Relaxed point defects in Nb3N (Pnma)

Each is one defect in a periodic cell, named by the atoms that it adds and removes. Nearby atoms may have rearranged, and its site needn't be the most stable one. Unless it was free, the lattice is the bulk crystal's, which may come from another functional.

One interstitial Si atom (N16Nb48Si), relaxed in r2SCAN with the lattice free:
65
Lattice="0.0127 0 10.9463 5.5802 8.0338 -5.4666 -0.0253 16.0676 -21.8927" pbc="T T T"
Nb 3.713 19.494 -22.782
Nb 5.18 22.074 -22.579
Nb 2.754 18.073 -20.063
Nb 4.61 20.572 -20.007
N 2.692 16.047 -19.17
Si 4.905 18.073 -19.022
Nb 0.864 16.627 -18.27
Nb 3.68 16.635 -17.291
Nb 3.68 19.512 -17.291
Nb 5.166 22.099 -17.15
N 0.002 16.05 -16.384
Nb 1.868 15.467 -15.548
Nb 4.662 15.49 -14.556
Nb 4.662 20.656 -14.556
Nb 3.168 18.073 -14.431
N 2.798 16.079 -13.69
N 2.798 20.067 -13.69
Nb 2.435 14.088 -12.953
Nb 1.044 11.581 -12.762
Nb 0.922 16.647 -12.822
Nb 3.749 11.477 -11.787
Nb 3.725 16.653 -11.836
Nb 5.193 14.072 -11.633
N -0.008 12.057 -10.954
Nb 0.369 10.039 -10.258
Nb 1.869 12.632 -10.067
Nb 1.842 15.462 -10.109
Nb 4.666 12.648 -9.054
Nb 4.623 15.575 -9.06
Nb 3.197 10.039 -8.929
N 2.796 12.045 -8.212
Nb 2.391 14.053 -7.493
Nb 0.932 8.611 -7.355
Nb 0.932 11.468 -7.355
Nb 3.7 8.614 -6.346
Nb 3.7 11.465 -6.346
Nb 5.178 14.048 -6.204
N 0.008 8.041 -5.465
N 0.008 12.038 -5.465
N 5.572 12.042 -5.483
N 0.015 4.029 -5.438
Nb 0.479 10.039 -4.804
Nb 1.882 7.419 -4.605
Nb 1.882 12.66 -4.605
Nb 4.674 7.429 -3.603
Nb 4.674 12.65 -3.603
Nb 3.202 10.039 -3.429
N 2.872 8.008 -2.742
N 2.872 12.071 -2.742
Nb 2.448 5.991 -2.007
Nb 0.935 3.431 -1.876
Nb 1.056 8.498 -1.816
Nb 3.761 8.602 -0.84
N 0.004 8.022 -0.008
Nb 0.266 2.006 0.721
Nb 1.855 4.617 0.837
Nb 1.882 7.447 0.88
Nb 4.678 7.431 1.892
N 2.717 4.032 2.723
N 2.809 8.034 2.734
Nb 2.404 6.026 3.453
Nb 0.889 3.452 3.623
N 5.585 8.037 5.463
Nb 0.427 2.006 6.211
Nb 1.893 4.612 6.344
